Relaxed structures from a DFT study of a vacancy of Se in free-standing monolayer 1T-HfSe2

They can include metastable forms and reference structures, such as a clean host or a free molecule. Learned potentials proposed many of the starting structures, and made any amorphous part.

A slab (Hf36Se71), relaxed in rev-vdW-DF2:
107
Lattice="22.4991 0 0 -11.2495 19.4848 0 0 0 19" pbc="T T F"
Se 3.946 4.444 7.777
Se 18.553 4.442 7.781
Se 11.248 17.094 7.784
Se 1.825 1.108 7.915
Se 5.659 1.096 7.928
Se 16.839 1.096 7.93
Se 20.672 1.109 7.918
Se -0.002 4.274 7.913
Se -1.907 7.6 7.929
Se 1.904 7.6 7.928
Se -0.001 10.834 7.94
Se -7.497 17.281 7.929
Se -3.743 17.314 7.939
Se 3.741 17.315 7.941
Se 7.495 17.282 7.931
Se 9.387 1.1 7.986
Se 13.111 1.1 7.987
Se 11.249 4.349 7.998
Se 7.545 4.358 7.992
Se 14.953 4.358 7.994
Se 5.672 7.602 7.991
Se 9.387 7.584 8.037
Se 13.111 7.584 8.039
Se 16.826 7.602 7.994
Se -3.773 10.827 7.987
Se 3.771 10.827 7.985
Se 7.517 10.815 7.997
Se 11.249 10.81 8.038
Se 14.981 10.814 7.998
Se 9.376 14.019 7.995
Se 13.121 14.019 7.994
Se -5.635 14.051 7.987
Se -1.878 14.071 7.971
Se 1.876 14.071 7.97
Se 5.633 14.052 7.987
Se -0.001 17.322 7.971
Hf 2.167 3.416 9.174
Hf 20.331 3.416 9.181
Hf 11.249 19.147 9.185
Hf -0.001 6.512 9.441
Hf -7.486 19.476 9.441
Hf 7.485 19.475 9.444
Hf 5.742 3.24 9.548
Hf 3.802 6.6 9.549
Hf -1.868 9.762 9.52
Hf 1.866 9.762 9.519
Hf -3.741 12.995 9.55
Hf -0.001 12.998 9.546
Hf 3.739 12.995 9.549
Hf -5.604 16.234 9.52
Hf -1.868 16.232 9.546
Hf 1.866 16.232 9.547
Hf 5.602 16.234 9.521
Hf -3.737 19.467 9.519
Hf 3.735 19.467 9.521
Hf 16.755 3.239 9.552
Hf 9.409 3.25 9.587
Hf 13.089 3.25 9.588
Hf 7.526 6.51 9.615
Hf 11.249 6.507 9.627
Hf 14.972 6.51 9.617
Hf -3.804 6.6 9.552
Hf 9.384 9.736 9.627
Hf 13.113 9.736 9.627
Hf 5.644 9.77 9.586
Hf 16.853 9.77 9.587
Hf 7.484 12.958 9.588
Hf 11.249 12.957 9.618
Hf 15.013 12.958 9.588
Hf -9.31 16.138 9.553
Hf 9.309 16.138 9.554
Hf -0.001 19.473 9.55
Se 3.662 2.21 10.963
Se 18.835 2.21 10.967
Se -1.871 5.315 10.966
Se 1.87 5.313 10.963
Se -9.456 18.455 10.968
Se 9.455 18.454 10.97
Se 5.611 5.404 11.116
Se 16.886 5.405 11.119
Se 0 8.61 11.074
Se -1.869 11.897 11.119
Se 1.867 11.897 11.119
Se -3.756 15.166 11.119
Se -0.001 15.154 11.138
Se 3.754 15.165 11.119
Se 11.249 15.168 11.121
Se -5.668 18.427 11.074
Se -1.888 18.401 11.119
Se 1.886 18.401 11.12
Se 5.666 18.426 11.076
Se 7.487 2.144 11.156
Se 11.248 2.142 11.162
Se 15.01 2.144 11.158
Se 9.372 5.398 11.184
Se 13.125 5.398 11.185
Se -3.727 8.66 11.157
Se 3.726 8.66 11.155
Se 7.486 8.665 11.184
Se 11.248 8.659 11.223
Se 15.011 8.665 11.185
Se -5.606 11.918 11.162
Se 5.604 11.918 11.161
Se 9.362 11.915 11.185
Se 13.135 11.915 11.185
Se -7.488 15.174 11.158
Se 7.486 15.173 11.158

A slab (Hf64Se127), relaxed in r2SCAN+rVV10:
191
Lattice="30.0381 0 0 -15.019 26.0137 0 0 0 19" pbc="T T F"
Se 3.941 4.443 7.782
Se 26.097 4.443 7.781
Se 15.019 23.63 7.781
Se 1.829 1.112 7.913
Se 5.672 1.093 7.938
Se 24.365 1.093 7.937
Se 28.209 1.112 7.912
Se 0 4.279 7.913
Se -1.906 7.617 7.937
Se 1.906 7.617 7.938
Se -11.253 23.806 7.938
Se 11.252 23.806 7.937
Se 9.414 1.094 8.02
Se 20.624 1.094 8.019
Se 7.564 4.363 8.001
Se 11.285 4.352 8.05
Se 18.752 4.351 8.049
Se 22.473 4.363 8
Se 5.683 7.621 8.001
Se 24.354 7.621 8
Se 7.534 10.849 8.05
Se 22.504 10.849 8.049
Se -3.778 10.857 8.019
Se 0 10.86 7.982
Se 3.777 10.857 8.02
Se -1.882 14.099 8.038
Se 1.882 14.099 8.038
Se -3.758 17.341 8.047
Se 3.757 17.34 8.047
Se 11.267 17.316 8.049
Se 18.77 17.316 8.049
Se 13.138 20.533 8
Se 16.9 20.533 8
Se -9.383 20.565 8.02
Se -5.627 20.586 8.038
Se 5.627 20.585 8.037
Se 9.382 20.565 8.019
Se -7.491 23.835 7.983
Se -3.745 23.845 8.038
Se -0.001 23.849 8.046
Se 3.744 23.845 8.037
Se 7.491 23.835 7.981
Se 13.15 1.094 8.057
Se 16.887 1.094 8.056
Se 15.018 4.35 8.078
Se 9.416 7.604 8.062
Se 13.152 7.596 8.092
Se 16.885 7.596 8.092
Se 20.621 7.604 8.061
Se 11.277 10.843 8.093
Se 15.019 10.839 8.095
Se 18.76 10.843 8.092
Se -5.646 14.093 8.057
Se 5.645 14.092 8.057
Se 9.399 14.083 8.079
Se 13.144 14.077 8.092
Se 16.893 14.077 8.092
Se 20.638 14.084 8.078
Se -7.515 17.33 8.057
Se 0 17.345 8.051
Se 7.514 17.329 8.057
Se 15.019 17.308 8.062
Se -1.876 20.593 8.051
Se 1.875 20.593 8.05
Hf 2.162 3.416 9.166
Hf 27.876 3.416 9.165
Hf 15.019 25.685 9.165
Hf 0 6.52 9.43
Hf -11.25 26.005 9.43
Hf 11.25 26.005 9.43
Hf 5.748 3.249 9.527
Hf 24.289 3.249 9.525
Hf -3.811 6.605 9.526
Hf 3.81 6.605 9.527
Hf -1.874 9.778 9.529
Hf 1.873 9.778 9.529
Hf -13.082 22.662 9.526
Hf 13.081 22.663 9.526
Hf -9.365 22.754 9.529
Hf 9.365 22.754 9.528
Hf -7.492 25.999 9.529
Hf 7.491 25.999 9.528
Hf 9.434 3.255 9.589
Hf 13.153 3.253 9.63
Hf 16.884 3.253 9.629
Hf 20.603 3.255 9.588
Hf 7.542 6.522 9.6
Hf 11.278 6.513 9.641
Hf 18.759 6.513 9.639
Hf 22.495 6.522 9.598
Hf 5.658 9.794 9.589
Hf 9.402 9.762 9.641
Hf 20.635 9.762 9.64
Hf 24.379 9.794 9.588
Hf -7.518 13.016 9.63
Hf -3.755 13.019 9.594
Hf 0 13.021 9.585
Hf 3.754 13.019 9.595
Hf 7.517 13.016 9.63
Hf -9.383 16.247 9.63
Hf 9.382 16.247 9.63
Hf 13.143 16.241 9.64
Hf 16.894 16.241 9.64
Hf -5.63 16.26 9.614
Hf -1.878 16.263 9.607
Hf 1.877 16.263 9.607
Hf 5.63 16.26 9.614
Hf -7.499 19.504 9.595
Hf -3.751 19.508 9.607
Hf 0 19.51 9.61
Hf 3.75 19.508 9.606
Hf 7.499 19.504 9.594
Hf 11.243 19.467 9.589
Hf 15.019 19.472 9.599
Hf 18.794 19.467 9.589
Hf -5.62 22.755 9.585
Hf -1.873 22.759 9.606
Hf 1.873 22.759 9.606
Hf 5.619 22.755 9.584
Hf -3.745 26.007 9.595
Hf 0 26.011 9.614
Hf 3.744 26.007 9.594
Hf 15.019 6.508 9.655
Hf 13.146 9.757 9.661
Hf 16.892 9.757 9.661
Hf 11.268 13.004 9.656
Hf 15.019 13.002 9.661
Hf 18.769 13.004 9.655
Se 3.666 2.215 10.932
Se 26.371 2.215 10.931
Se -1.875 5.319 10.931
Se 1.874 5.319 10.932
Se -13.227 24.982 10.931
Se 13.226 24.982 10.931
Se 7.487 2.155 11.125
Se 22.55 2.155 11.124
Se 5.616 5.41 11.081
Se 24.421 5.41 11.079
Se -0.001 8.611 11.056
Se -3.734 8.658 11.124
Se 3.733 8.658 11.125
Se -1.871 11.897 11.129
Se 1.87 11.897 11.129
Se -11.265 21.703 11.125
Se -7.528 21.697 11.129
Se 7.528 21.697 11.128
Se 11.264 21.703 11.124
Se 15.019 21.696 11.08
Se -5.658 24.936 11.129
Se 5.658 24.936 11.128
Se -9.439 24.96 11.056
Se 9.439 24.96 11.055
Se 11.253 2.157 11.167
Se 15.019 2.16 11.193
Se 18.785 2.157 11.166
Se 9.377 5.408 11.166
Se 13.138 5.41 11.201
Se 16.9 5.41 11.2
Se 20.66 5.407 11.165
Se 7.494 8.669 11.166
Se 11.257 8.667 11.215
Se 15.019 8.668 11.219
Se 18.78 8.667 11.214
Se 22.543 8.669 11.165
Se -5.618 11.918 11.167
Se 5.617 11.918 11.167
Se 9.377 11.924 11.201
Se 13.139 11.924 11.219
Se 16.899 11.924 11.219
Se 20.66 11.924 11.2
Se -7.503 15.178 11.193
Se -3.75 15.168 11.166
Se 0 15.163 11.164
Se 3.749 15.168 11.166
Se 7.502 15.179 11.193
Se 11.258 15.182 11.201
Se 15.019 15.182 11.215
Se 18.78 15.182 11.2
Se -9.384 18.441 11.167
Se -5.635 18.433 11.166
Se -1.878 18.426 11.167
Se 1.878 18.426 11.167
Se 5.635 18.434 11.166
Se 9.383 18.442 11.167
Se 13.136 18.44 11.165
Se 16.902 18.44 11.166
Se -3.765 21.684 11.164
Se 0 21.678 11.167
Se 3.764 21.684 11.163
Se -1.885 24.928 11.166
Se 1.885 24.928 11.165
